Relaxed crystal structures

Na3TlAg2O6 (C2/m), relaxed in r2SCAN+rVV10:
{"group": "C2/m", "cell": {"a": 6.148, "b": 9.283, "c": 6.025, "beta": 116.55}, "sites": [["Na", "2a", 0, 0, 0], ["Na", "4g", 0, 0.3308, 0], ["Tl", "2d", 0, 0.5, 0.5], ["Ag", "4h", 0, 0.1643, 0.5], ["O", "4i", 0.2028, 0, 0.7226], ["O", "8j", 0.1953, 0.3191, 0.7382]]}

NaCuO2 (C2/m), relaxed in r2SCAN+rVV10:
{"group": "C2/m", "cell": {"a": 6.286, "b": 2.726, "c": 6.063, "beta": 121.14}, "sites": [["Cu", "2a", 0, 0, 0], ["Na", "2d", 0, 0.5, 0.5], ["O", "4i", 0.3362, 0, 0.774]]}

NaCuBe2O4 (C2/m), relaxed in r2SCAN+rVV10:
{"group": "C2/m", "cell": {"a": 6.064, "b": 2.703, "c": 9.872, "beta": 100.21}, "sites": [["Cu", "2a", 0, 0, 0], ["Na", "2c", 0, 0, 0.5], ["O", "4i", 0.6337, 0, 0.1073], ["Be", "4i", 0.7032, 0, 0.2696], ["O", "4i", 0.2533, 0, 0.3406]]}

NaNi2CoO6 (C2/m), relaxed in r2SCAN+rVV10:
{"group": "C2/m", "cell": {"a": 4.834, "b": 8.372, "c": 9.759, "beta": 99.45}, "sites": [["Na", "4g", 0, 0.334, 0], ["Co", "4i", 0.4263, 0, 0.2785], ["Ni", "8j", 0.4269, 0.3337, 0.2775], ["O", "4i", 0.7264, 0, 0.1743], ["O", "8j", 0.7253, 0.3314, 0.1743], ["O", "4i", 0.1241, 0, 0.3739], ["O", "8j", 0.1257, 0.3327, 0.3735]]}

NaNi2AlO6 (C2/m), relaxed in r2SCAN+rVV10:
{"group": "C2/m", "cell": {"a": 4.827, "b": 8.374, "c": 9.964, "beta": 99.53}, "sites": [["Na", "4g", 0, 0.3326, 0], ["Al", "4i", 0.4243, 0, 0.2811], ["Ni", "8j", 0.4228, 0.3336, 0.2717], ["O", "4i", 0.7183, 0, 0.1724], ["O", "8j", 0.7236, 0.3329, 0.1718], ["O", "4i", 0.1123, 0, 0.3683], ["O", "8j", 0.1275, 0.3279, 0.3681]]}

NaNi2AlO6 (Cm), no spin, relaxed in r2SCAN+rVV10:
{"group": "Cm", "cell": {"a": 4.828, "b": 8.373, "c": 9.917, "beta": 99.52}, "sites": [["Na", "4b", 0, 0.3326, 0], ["Al", "2a", 0.4244, 0, 0.2847], ["Ni", "4b", 0.4223, 0.3336, 0.2744], ["O", "2a", 0.7176, 0, 0.1748], ["O", "4b", 0.7237, 0.333, 0.1742], ["O", "2a", 0.1117, 0, 0.372], ["O", "4b", 0.1274, 0.3275, 0.3712], ["Al", "2a", 0.231, 0, 0.715], ["Ni", "4b", 0.2367, 0.3336, 0.7261], ["O", "2a", 0.5993, 0, 0.8255], ["O", "4b", 0.6061, 0.3333, 0.8261], ["O", "2a", 0.8579, 0, 0.6286], ["O", "4b", 0.8766, 0.3275, 0.629]]}

NaNiAlO4 (P2/m), relaxed in r2SCAN+rVV10:
{"group": "P2/m", "cell": {"a": 4.901, "b": 2.831, "c": 9.679, "beta": 99.07}, "sites": [["Na", "1a", 0, 0, 0], ["Na", "1e", 0.5, 0.5, 0], ["Al", "2m", 0.4242, 0, 0.2861], ["Ni", "2n", 0.917, 0.5, 0.2721], ["O", "2m", 0.7182, 0, 0.1675], ["O", "2n", 0.2201, 0.5, 0.1688], ["O", "2m", 0.1022, 0, 0.3692], ["O", "2n", 0.6222, 0.5, 0.3712]]}

NaAlGeO4 (P2/m), relaxed in r2SCAN+rVV10:
{"group": "P2/m", "cell": {"a": 4.964, "b": 2.881, "c": 9.952, "beta": 99.61}, "sites": [["Na", "1a", 0, 0, 0], ["Na", "1e", 0.5, 0.5, 0], ["Al", "2m", 0.4291, 0, 0.2778], ["Ge", "2n", 0.9278, 0.5, 0.278], ["O", "2m", 0.7233, 0, 0.1618], ["O", "2n", 0.2181, 0.5, 0.1664], ["O", "2m", 0.1211, 0, 0.3648], ["O", "2n", 0.6259, 0.5, 0.3602]]}

NaMn2AlO6 (C2/m), relaxed in r2SCAN+rVV10:
{"group": "C2/m", "cell": {"a": 4.915, "b": 8.524, "c": 9.98, "beta": 99.48}, "sites": [["Na", "4g", 0, 0.3332, 0], ["Al", "4i", 0.4236, 0, 0.2782], ["Mn", "8j", 0.4242, 0.3337, 0.2759], ["O", "4i", 0.7172, 0, 0.1717], ["O", "8j", 0.7247, 0.3325, 0.1711], ["O", "4i", 0.1195, 0, 0.3677], ["O", "8j", 0.123, 0.3316, 0.368]]}

NaMn2AlO6 (C2/m), relaxed in r2SCAN+rVV10:
{"group": "C2/m", "cell": {"a": 4.895, "b": 8.449, "c": 5.772, "beta": 106.02}, "sites": [["Al", "2a", 0, 0, 0], ["Mn", "4g", 0, 0.3325, 0], ["Na", "2d", 0, 0.5, 0.5], ["O", "4i", 0.7196, 0, 0.1767], ["O", "8j", 0.7253, 0.3349, 0.175]]}

NaMn2AlO6 (Cmcm), relaxed in r2SCAN+rVV10:
{"group": "Cmcm", "cell": {"a": 8.445, "b": 4.893, "c": 11.167}, "sites": [["Al", "4a", 0, 0, 0], ["Mn", "8e", 0.3326, 0, 0], ["Na", "4c", 0, 0.3382, 0.25], ["O", "8f", 0, 0.662, 0.0879], ["O", "16h", 0.335, 0.6683, 0.087]]}
